Relaxed surfaces of Ba15TlTcW7O40 (Cm)

Miller indices refer to the conventional cell with roughly a = 14.9 Å, b = 11.5 Å, c = 11.5 Å, beta = 90.0°. A slab's termination, or an adsorbate's site, needn't be the most stable one. Unless it was free, the lattice is the bulk crystal's, which may come from another functional.

A (001) slab (15 Ba, 40 O, 1 Tc, 1 Tl and 7 W atoms), relaxed in r2SCAN with the first 28 atoms held:
64
Lattice="9.3571 0 0 -2.3101 9.0674 0 0 0 26.5872" pbc="T T F"
Tc -0.489 7.652 11.15
W 5.328 3.131 11.27
Ba 2.422 5.39 11.446
Ba 8.246 0.863 11.475
O 0.382 3.346 11.542
O 3.899 7.871 11.542
O 1.766 0.303 11.69
O 7.189 7.281 11.69
O 3.65 2.672 11.83
O 5.359 4.87 11.83
O 6.262 2.405 12.714
O 0.321 7.022 12.665
Ba 4.475 0.157 12.953
Ba 8 4.693 12.953
Ba 1.547 2.435 13.8
Ba 5.069 6.967 13.8
O 9.107 0.194 13.962
O 3.329 4.685 14.002
O 6.538 0.443 14.938
O 8.231 2.623 14.938
O 0.737 4.965 14.872
O 2.418 7.127 14.872
O 3.258 1.042 15.182
O 6.842 5.653 15.182
Ba 5.345 3.118 15.29
Ba -0.507 7.666 15.305
W 8.244 0.865 15.494
W 2.42 5.391 15.473
Ba 6.669 2.089 8.209
Ba 0.913 6.562 8.177
O -1.108 4.52 8.268
O 2.393 9.025 8.268
O -0.139 2.033 9.148
O 5.043 8.7 9.148
O 1.513 4.168 9.168
O 3.382 6.572 9.168
O -0.912 7.981 9.387
Ba 2.738 1.582 9.513
O 4.864 3.492 9.451
Ba 6.19 6.023 9.513
W -0.187 3.756 9.738
W 3.361 8.321 9.738
O 5.531 1.159 10.474
O 7.29 3.422 10.474
O -0.286 5.722 10.486
O 1.431 7.932 10.486
O 0.803 1.145 16.145
O 6.135 8.006 16.145
O 2.561 3.418 16.163
O 4.367 5.742 16.163
W 2.705 1.571 17.015
W 6.192 6.058 17.015
Ba -0.253 3.868 17.227
O 1.932 5.771 17.227
Ba 3.236 8.358 17.227
O 7.766 1.236 17.277
O 4.397 1.918 17.536
O 6.274 4.333 17.536
O -1.447 6.48 17.531
O 0.41 8.87 17.531
O 1.655 2.193 18.403
O 5.33 6.922 18.403
Ba -2.089 8.896 18.546
Tl 3.665 4.424 18.727

A (001) slab (15 Ba, 40 O, 1 Tc, 1 Tl and 7 W atoms), relaxed in r2SCAN with the first 28 atoms held:
64
Lattice="9.3571 0 0 -2.3101 9.0674 0 0 0 26.5503" pbc="T T F"
W 2.737 1.515 11.101
W 6.255 6.042 11.101
Ba -0.176 3.796 11.328
O 1.819 5.858 11.339
Ba 3.325 8.3 11.328
O 7.657 1.321 11.4
O 4.443 1.873 11.622
O 6.329 4.299 11.622
O -1.402 6.484 11.65
O 0.417 8.825 11.65
O 1.792 2.14 12.575
O 5.415 6.803 12.575
Tl 3.514 4.541 12.781
Ba -2.266 9.033 12.787
Ba 6.375 2.318 13.597
Ba 0.702 6.726 13.673
O -1.127 4.529 13.933
O 2.38 9.042 13.933
O -0.231 2.059 14.848
O 4.995 8.783 14.848
O 1.41 4.259 14.926
O 3.268 6.65 14.926
Ba 2.684 1.651 15.11
Ba 6.11 6.059 15.11
O -1.097 8.124 15.084
O 4.734 3.593 15.195
W -0.286 3.783 15.418
W 3.311 8.411 15.418
O 9.184 0.134 8.109
Ba 1.393 2.523 8.051
O 3.419 4.615 8.14
Ba 4.946 7.094 8.051
O 6.558 0.456 9.034
O 8.224 2.6 9.034
O 0.77 4.959 8.983
O 2.432 7.097 8.983
O 3.151 1.116 9.292
O 6.743 5.739 9.292
Ba 5.408 3.069 9.4
Ba -0.426 7.603 9.397
W 8.263 0.85 9.588
W 2.454 5.365 9.568
O 0.759 1.212 10.368
O 2.532 3.446 10.372
O 4.333 5.763 10.372
O 6.06 8.032 10.368
O 5.382 1.238 16.173
O 7.177 3.546 16.173
O -0.479 5.85 16.171
O 1.259 8.087 16.171
Tc -0.569 7.715 16.835
W 5.266 3.18 16.96
Ba 8.195 0.903 17.137
Ba 2.419 5.392 17.087
O 0.197 3.506 17.249
O 3.699 8.011 17.249
O 1.662 0.354 17.411
O 7.114 7.37 17.411
O 3.586 2.757 17.546
O 5.261 4.912 17.546
O 0.3 7.039 18.333
Ba 4.22 0.326 18.428
O 6.253 2.412 18.389
Ba 7.773 4.897 18.428

A (20-1) slab (30 Ba, 80 O, 2 Tc, 2 Tl and 14 W atoms), relaxed in r2SCAN with the first 54 atoms held:
128
Lattice="11.4838 0 0 5.7419 13.6902 0 0 0 27.5594" pbc="T T F"
W 2.867 5.277 11.401
W 8.617 5.277 11.401
O 5.742 1.88 11.705
O 11.484 1.951 11.744
Ba 2.87 1.765 11.827
Ba 8.614 1.765 11.827
O 8.607 12.756 11.775
O 14.36 12.756 11.775
O 4.26 6.31 12.017
O 7.224 6.31 12.017
O 8.599 8.997 12.003
O 14.368 8.997 12.003
O 9.947 6.317 12.08
O 13.021 6.317 12.08
Ba 11.484 8.656 12.091
Ba 5.742 12.865 12.128
Ba 11.484 12.883 12.103
Ba 5.742 8.828 12.223
W 8.673 10.851 12.165
W 14.295 10.851 12.165
O 2.92 4.108 12.962
O 8.564 4.108 12.962
Ba 5.742 4.398 13.193
Ba 11.484 4.398 13.221
O 7.256 10.991 13.313
O 15.712 10.991 13.313
O 10 10.954 13.401
O 12.968 10.954 13.401
O 4.419 0.765 14.204
O 7.065 0.765 14.204
O 1.392 0.901 14.159
O 10.092 0.901 14.159
Ba 8.595 7.429 14.405
Ba 14.373 7.429 14.405
O 11.484 7.657 14.633
O 5.742 7.603 14.661
W 11.484 0.982 15.34
Tc 5.742 0.891 15.422
Ba 2.872 3.02 15.42
Ba 8.612 3.02 15.42
Ba 8.533 12.533 15.423
Ba 14.434 12.533 15.423
O 5.742 2.72 15.485
O 11.484 2.833 15.574
O 10.104 5.473 15.597
O 12.864 5.473 15.597
O 4.372 5.434 15.66
O 7.111 5.434 15.66
Tl 5.742 9.965 15.713
O 5.742 12.831 15.739
Ba 11.484 10.006 15.768
O 11.484 12.739 15.802
O 8.694 9.851 15.919
O 14.273 9.851 15.919
O 10.056 10.669 7.946
O 12.912 10.669 7.946
O 7.084 10.504 7.966
O 15.883 10.504 7.966
Ba 2.859 3.555 8.399
Ba 8.625 3.555 8.399
O 11.484 3.591 8.433
O 5.742 3.714 8.447
W 11.484 10.727 9.031
Tc 5.742 10.637 9.081
Ba 8.653 12.682 9.095
Ba 14.314 12.682 9.095
Ba 8.68 8.776 9.341
Ba 14.288 8.776 9.341
O 5.742 12.409 9.303
O 1.422 1.462 9.44
O 4.311 1.533 9.365
O 7.173 1.533 9.365
O 10.062 1.462 9.44
Tl 11.484 5.92 9.413
O 11.484 12.536 9.407
O 5.742 8.76 9.529
O 11.484 8.871 9.506
O 2.978 5.969 9.62
O 8.506 5.969 9.62
Ba 5.742 6.025 9.667
W 5.742 2.499 9.922
W 11.484 2.459 9.941
O 7.19 10.719 10.601
O 15.778 10.719 10.601
O 4.3 3.921 10.676
O 7.183 3.921 10.676
O 9.993 3.949 10.654
O 12.975 3.949 10.654
O 10.005 10.763 10.667
O 12.962 10.763 10.667
W 5.742 6.531 16.236
W 11.484 6.533 16.206
O 4.372 1.054 16.826
O 7.112 1.054 16.826
O 1.437 1.098 16.874
O 10.047 1.098 16.874
O 10.104 7.821 16.945
O 12.864 7.821 16.945
O 4.32 7.818 16.961
O 7.164 7.818 16.961
W 8.62 9.298 17.706
W 14.347 9.298 17.706
Ba 2.869 5.735 17.977
Ba 8.615 5.735 17.977
O 11.484 5.778 18.005
O 2.893 3.035 18.054
O 8.591 3.035 18.054
O 5.742 5.816 18.058
O 8.636 12.966 18.11
O 14.332 12.966 18.11
Ba 5.742 2.959 18.245
Ba 11.484 2.962 18.25
O 10.061 10.244 18.257
O 12.907 10.244 18.257
O 7.232 10.266 18.303
O 15.735 10.266 18.303
Ba 5.742 12.722 18.426
W 2.835 1.079 18.459
W 8.649 1.079 18.459
Ba 11.484 12.786 18.542
O 8.65 8.055 19.156
O 14.318 8.055 19.156
Ba 11.484 8.227 19.241
Ba 5.742 8.272 19.21
O 4.278 1.161 19.531
O 7.206 1.161 19.531
O 1.464 1.132 19.594
O 10.02 1.132 19.594

A (10-1) slab (45 Ba, 120 O, 3 Tc, 3 Tl and 21 W atoms), relaxed in r2SCAN with the first 118 atoms held:
192
Lattice="11.4838 0 0 0 18.6951 0 0 0 32.0056" pbc="T T F"
O 2.92 6.737 12.235
O 8.564 6.737 12.235
Ba 0 7.097 12.382
Ba 5.742 7.088 12.355
O 1.399 18.019 12.353
O 10.085 18.019 12.353
O 4.286 18.065 12.396
O 7.197 18.065 12.396
Ba 2.889 10.349 12.483
Ba 8.595 10.349 12.483
O 0 10.64 12.622
O 5.742 10.598 12.666
O 2.865 1.588 12.804
O 8.619 1.588 12.804
Ba 0 13.234 12.904
Tl 5.742 13.177 12.866
Ba 0 1.809 13.1
Ba 5.742 1.818 13.071
O 2.789 13.138 13.099
O 8.694 13.138 13.099
W 2.931 18.619 13.809
W 8.553 18.619 13.809
O 1.38 8.905 14.26
O 4.372 8.89 14.333
O 7.111 8.89 14.333
O 10.104 8.905 14.26
O 2.857 16.817 14.278
O 8.626 16.817 14.278
O 1.392 4.115 14.436
O 10.092 4.115 14.436
O 4.419 4.002 14.524
O 7.065 4.002 14.524
W 0 10.103 14.5
W 5.742 10.1 14.524
Ba 5.742 16.525 14.475
Ba 0 16.732 14.541
O 1.407 11.582 14.737
O 4.275 11.593 14.745
O 7.209 11.593 14.745
O 10.077 11.582 14.737
O 1.514 0.44 14.845
O 9.97 0.44 14.845
O 4.258 0.434 14.939
O 7.226 0.434 14.939
Ba 2.872 6.534 14.916
Ba 8.612 6.534 14.916
W 2.875 13.11 14.956
W 8.609 13.11 14.956
O 5.742 6.273 15.077
O 0 6.41 15.123
O 1.482 14.29 15.19
O 4.205 14.317 15.247
O 7.279 14.317 15.247
O 10.002 14.29 15.19
W 0 4.587 15.522
Tc 5.742 4.529 15.629
Ba 2.791 2.599 16.317
Ba 8.693 2.599 16.317
O 0 10.011 16.379
O 5.742 10.09 16.392
O 0 2.985 16.515
Ba 2.872 9.944 16.533
Ba 8.612 9.944 16.533
O 5.742 2.92 16.605
O 2.822 12.532 16.818
O 8.662 12.532 16.818
O 4.343 5.118 16.936
O 7.141 5.118 16.936
Ba 0 12.882 16.939
O 1.455 5.164 16.979
O 10.028 5.164 16.979
Ba 5.742 12.892 16.965
Ba 2.853 16.144 17.066
Ba 8.631 16.144 17.066
O 0 16.393 17.249
O 5.742 16.435 17.205
Tl 0 0.276 17.449
O 2.877 7.383 17.387
O 8.607 7.383 17.387
Ba 5.742 0.333 17.487
O 2.952 0.238 17.682
O 8.531 0.238 17.682
Ba 0 7.613 17.654
Ba 5.742 7.604 17.683
W 2.811 5.719 18.392
W 8.673 5.719 18.392
O 4.362 14.699 18.843
O 7.122 14.699 18.843
O 2.885 3.917 18.861
O 8.599 3.917 18.861
O 1.369 14.684 18.916
O 10.114 14.684 18.916
O 4.35 9.91 19.019
O 7.134 9.91 19.019
Ba 0 3.625 19.058
Ba 5.742 3.832 19.124
O 1.323 9.797 19.107
O 10.161 9.797 19.107
W 0 15.895 19.107
W 5.742 15.898 19.083
O 1.467 17.388 19.328
O 4.335 17.377 19.32
O 7.149 17.377 19.32
O 10.017 17.388 19.328
O 4.228 6.234 19.428
O 7.256 6.234 19.428
W 2.867 0.21 19.539
W 8.617 0.21 19.539
O 1.484 6.229 19.522
O 10 6.229 19.522
Ba 2.87 12.329 19.499
Ba 8.614 12.329 19.499
O 0 12.068 19.66
O 5.742 12.205 19.706
O 1.537 1.417 19.83
O 4.26 1.39 19.773
O 7.224 1.39 19.773
O 9.947 1.417 19.83
Ba 2.852 4.797 8.097
Ba 8.632 4.797 8.097
O 0 4.891 8.142
O 5.742 4.973 8.098
O 3.011 7.35 8.524
O 8.473 7.35 8.524
Tl 0 7.616 8.469
Ba 5.742 7.599 8.64
O 4.31 3.15 9.65
O 7.173 3.15 9.65
O 1.418 3.116 9.747
O 10.066 3.116 9.747
W 0 4.248 9.897
W 5.742 4.272 9.869
O 4.31 17.071 9.872
O 7.174 17.071 9.872
O 1.344 16.902 9.962
O 10.14 16.902 9.962
O 1.482 5.838 10.149
O 10.002 5.838 10.149
Ba 2.937 0.726 10.238
Ba 8.547 0.726 10.238
O 4.338 5.811 10.186
O 7.145 5.811 10.186
W 2.844 7.359 10.387
W 8.64 7.359 10.387
O 0 0.467 10.527
O 5.742 0.621 10.619
O 4.23 8.526 10.677
O 7.254 8.526 10.677
O 1.529 8.55 10.685
O 9.955 8.55 10.685
Tc 0 17.436 10.95
W 5.742 17.489 10.871
O 5.742 4.189 11.768
O 0 4.322 11.776
Ba 2.93 15.761 11.786
Ba 8.554 15.761 11.786
Ba 2.882 4.162 11.926
Ba 8.602 4.162 11.926
O 5.742 15.891 11.947
O 0 15.768 12.018
W 5.742 10.37 20.113
Tc 0 10.305 20.185
Ba 2.942 8.337 20.751
Ba 8.542 8.337 20.751
Ba 2.887 15.758 21.021
O 5.742 15.803 21.019
Ba 8.597 15.758 21.021
O 0 15.871 21.043
O 0 8.815 21.233
O 5.742 8.788 21.154
Ba 0 18.607 21.312
Ba 5.742 18.604 21.342
O 2.916 18.26 21.373
O 8.568 18.26 21.373
O 1.395 10.985 21.502
O 4.313 10.99 21.532
O 7.171 10.99 21.532
O 10.088 10.985 21.502
O 2.868 13.21 22.021
O 8.616 13.21 22.021
Ba 0 13.232 22.159
Ba 5.742 13.246 22.17
W 2.889 11.487 22.989
W 8.595 11.487 22.989
O 2.851 9.631 23.296
O 8.633 9.631 23.296
Ba 5.742 9.743 23.566
Ba 0 9.79 23.65
O 1.464 11.915 24.01
O 10.02 11.915 24.01
O 4.269 11.898 24.053
O 7.214 11.898 24.053

A (20-3) slab (45 Ba, 120 O, 3 Tc, 3 Tl and 21 W atoms), relaxed in r2SCAN with the first 106 atoms held:
192
Lattice="11.4838 0 0 5.7419 24.915 0 0 0 30.5479" pbc="T T F"
Ba 2.87 5.257 12.099
Ba 8.614 5.257 12.099
W 11.484 24.72 12.091
Tc 5.742 24.682 12.207
Ba 8.693 22.912 13.237
Ba 14.275 22.912 13.237
O 1.399 0.587 13.382
O 4.286 0.641 13.416
O 7.197 0.641 13.416
O 10.085 0.587 13.382
O 2.865 2.897 13.41
O 8.619 2.897 13.41
W 8.609 14.617 13.405
W 14.359 14.617 13.405
O 10.002 15.821 13.418
O 12.966 15.821 13.418
O 11.484 23.328 13.361
O 10.104 10.356 13.495
O 12.864 10.356 13.495
W 5.742 11.579 13.535
W 11.484 11.578 13.51
O 4.275 13.087 13.477
O 7.209 13.087 13.477
O 10.077 13.076 13.471
O 12.891 13.076 13.471
O 4.205 15.858 13.469
O 7.279 15.858 13.469
O 5.742 23.28 13.461
Ba 5.742 3.171 13.629
O 4.372 10.355 13.57
O 7.111 10.355 13.57
Ba 11.484 3.168 13.66
O 1.392 5.681 14.549
O 10.092 5.681 14.549
Ba 2.872 8.146 14.575
Ba 8.612 8.146 14.575
W 2.931 1.445 14.704
W 8.553 1.445 14.704
O 4.419 5.585 14.656
O 7.065 5.585 14.656
O 5.742 7.92 14.782
O 11.484 8.063 14.802
Tl 11.484 20.838 14.778
Ba 5.742 20.901 14.805
Ba 8.631 17.988 14.922
Ba 14.336 17.988 14.922
O 5.742 18.3 15.004
O 8.531 20.842 15.014
O 14.436 20.842 15.014
O 11.484 18.267 15.056
O 8.662 14.392 15.342
O 14.306 14.392 15.342
O 11.484 11.833 15.374
O 5.742 11.914 15.372
Ba 5.742 14.772 15.42
Ba 11.484 14.759 15.396
W 11.484 6.344 15.529
Ba 2.872 11.796 15.538
Ba 8.612 11.796 15.538
O 8.599 24.676 15.496
O 14.368 24.676 15.496
O 1.514 2.143 15.627
O 9.97 2.143 15.627
Tc 5.742 6.306 15.646
O 4.258 2.155 15.721
O 7.226 2.155 15.721
Ba 11.484 24.425 15.743
Ba 5.742 24.64 15.77
Ba 2.791 4.536 16.676
Ba 8.693 4.536 16.676
O 11.484 4.952 16.8
O 4.343 7.126 16.821
O 7.141 7.126 16.821
O 2.877 9.436 16.849
O 8.607 9.436 16.849
W 8.617 21.156 16.844
W 14.351 21.156 16.844
O 5.742 4.904 16.9
O 10.028 7.18 16.855
O 12.939 7.18 16.855
O 4.362 16.895 16.934
O 7.122 16.895 16.934
W 5.742 18.117 16.949
O 7.149 19.615 16.91
O 10.017 19.626 16.916
O 12.951 19.626 16.916
O 15.819 19.615 16.91
O 7.224 22.36 16.857
O 9.947 22.397 16.908
O 13.021 22.397 16.908
O 15.743 22.36 16.857
O 10.114 16.894 17.009
O 12.853 16.894 17.009
W 11.484 18.118 16.974
Ba 5.742 9.707 17.099
Ba 11.484 9.71 17.068
O 4.35 12.22 17.988
O 7.134 12.22 17.988
Ba 8.614 14.685 18.014
Ba 14.353 14.685 18.014
W 2.811 7.984 18.143
W 8.673 7.984 18.143
O 10.161 12.124 18.095
O 12.807 12.124 18.095
O 11.484 14.459 18.221
O 5.742 14.602 18.241
Tl 11.484 8.038 8.053
Ba 2.855 5.186 8.22
Ba 8.629 5.186 8.22
O 11.484 5.308 8.24
O 5.742 5.395 8.208
O 3.026 7.778 8.176
O 8.458 7.778 8.176
Ba 5.742 8.062 8.249
O 4.313 3.865 10.05
O 7.171 3.865 10.05
O 9.995 6.592 10.041
O 12.972 6.592 10.041
W 2.845 8.116 10.008
W 8.639 8.116 10.008
O 9.95 9.351 10.045
O 13.018 9.351 10.045
O 1.418 3.844 10.132
O 10.066 3.844 10.132
W 5.742 4.995 10.069
W 11.484 4.974 10.08
O 4.327 6.581 10.116
O 7.157 6.581 10.116
O 4.233 9.317 10.095
O 7.251 9.317 10.095
Ba 2.899 1.488 11.091
Ba 8.585 1.488 11.091
O 10.056 24.072 11.19
O 12.912 24.072 11.19
O 7.082 23.941 11.313
O 15.885 23.941 11.313
O 11.484 1.369 11.389
O 5.742 1.533 11.437
Tl 5.742 14.456 11.419
Ba 2.905 11.428 11.464
Ba 8.579 11.428 11.464
O 11.484 11.856 11.646
O 8.726 14.245 11.598
O 14.241 14.245 11.598
Ba 11.484 14.475 11.571
O 5.742 11.833 11.692
O 5.742 5.283 11.946
O 11.484 5.401 11.911
O 2.869 7.876 11.969
O 8.615 7.876 11.969
Ba 5.742 8.197 11.978
Ba 11.484 8.258 11.951
Ba 5.742 21.192 18.678
Ba 11.484 21.189 18.655
O 8.571 20.872 18.756
O 14.397 20.872 18.756
O 2.852 6.259 18.903
O 8.632 6.259 18.903
Ba 8.596 18.334 18.873
Ba 14.372 18.334 18.873
O 5.742 18.4 18.883
O 11.484 18.469 18.894
Ba 5.742 6.433 19.02
Ba 11.484 6.371 19.01
W 5.742 12.881 18.971
O 4.213 8.67 19.111
O 7.271 8.67 19.111
Tc 11.484 12.831 19.054
O 9.993 8.694 19.16
O 12.975 8.694 19.16
Ba 2.94 11.099 20.016
Ba 8.544 11.099 20.016
O 10.077 13.738 20.239
O 12.891 13.738 20.239
O 5.742 11.513 20.294
O 4.308 13.739 20.264
O 7.176 13.739 20.264
O 8.613 16.026 20.337
O 14.355 16.026 20.337
O 11.484 11.558 20.372
Ba 5.742 16.092 20.458
Ba 11.484 16.077 20.451
W 8.598 14.522 21.604
W 14.37 14.522 21.604
O 8.632 12.751 22.261
O 14.336 12.751 22.261
Ba 5.742 12.915 22.49
O 10.02 15.13 22.531
O 12.948 15.13 22.531
Ba 11.484 12.975 22.56
O 4.273 15.118 22.568
O 7.211 15.118 22.568
